Relaxed crystal structures

CeTiO4 (P21/c), relaxed in r2SCAN:
{"group": "P2_1/c", "cell": {"a": 7.453, "b": 5.262, "c": 7.471, "beta": 99.37}, "sites": [["Ce", "4e", 0.3444, 0.779, 0.1043], ["Ti", "4e", 0.1529, 0.2655, 0.3043], ["O", "4e", 0.1728, 0.1375, 0.0593], ["O", "4e", 0.0654, 0.5963, 0.1977], ["O", "4e", 0.3939, 0.4945, 0.3328], ["O", "4e", 0.3302, 0.001, 0.3757]]}

HfTiO4 (Pca21), relaxed in r2SCAN:
{"group": "Pbc2_1", "cell": {"a": 9.565, "b": 5.41, "c": 5.02}, "sites": [["Hf", "4a", 0.1362, 0.4675, 0.25], ["Ti", "4a", 0.3804, 0.9281, 0.3058], ["O", "4a", 0.0205, 0.1558, 0.0722], ["O", "4a", 0.256, 0.8197, 0.0192], ["O", "4a", 0.2555, 0.1595, 0.43], ["O", "4a", 0.4834, 0.8797, 0.6408]]}

ZrTiO4 (Pca21), relaxed in r2SCAN:
{"group": "Pbc2_1", "cell": {"a": 9.613, "b": 5.404, "c": 5.04}, "sites": [["Zr", "4a", 0.1367, 0.4744, 0.25], ["Ti", "4a", 0.3811, 0.9283, 0.3146], ["O", "4a", 0.0186, 0.1607, 0.0638], ["O", "4a", 0.2568, 0.817, 0.03], ["O", "4a", 0.2563, 0.1605, 0.4326], ["O", "4a", 0.4833, 0.8806, 0.6483]]}

PbHfO4 (Pca21), relaxed in r2SCAN:
{"group": "Pbc2_1", "cell": {"a": 9.93, "b": 5.856, "c": 5.343}, "sites": [["Hf", "4a", 0.1203, 0.4208, 0.25], ["Pb", "4a", 0.3716, 0.9327, 0.2452], ["O", "4a", 0.0127, 0.1382, 0.0797], ["O", "4a", 0.2561, 0.8621, 0.9067], ["O", "4a", 0.23, 0.1487, 0.4285], ["O", "4a", 0.4958, 0.8362, 0.5594]]}

HfTiO4 (P21/c), relaxed in r2SCAN:
{"group": "P2_1/c", "cell": {"a": 10.04, "b": 4.758, "c": 5.639, "beta": 90.77}, "sites": [["Hf", "4e", 0.1333, -0.0056, 0.1774], ["Ti", "4e", 0.382, 0.0023, 0.8105], ["O", "4e", 0.2214, 0.295, 0.3817], ["O", "4e", 0.0361, 0.7307, 0.3963], ["O", "4e", 0.4595, 0.2788, 0.6218], ["O", "4e", 0.2993, 0.7529, 0.6018]]}

HfTiO4 (P2/c), relaxed in r2SCAN:
{"group": "P2/c", "cell": {"a": 14.258, "b": 5.536, "c": 5.04, "beta": 88.82}, "sites": [["Hf", "2e", 0, 0.2019, 0.25], ["Hf", "4g", 0.1786, 0.7019, 0.2366], ["Ti", "4g", 0.3431, 0.1731, 0.2612], ["Ti", "2f", 0.5, 0.6688, 0.25], ["O", "4g", 0.0975, 0.4089, 0.0565], ["O", "4g", 0.079, 0.9042, 0.0666], ["O", "4g", 0.2653, 0.0887, 0.9642], ["O", "4g", 0.2558, 0.3928, 0.3984], ["O", "4g", 0.4132, 0.1262, 0.5939], ["O", "4g", 0.4281, 0.6228, 0.5834]]}
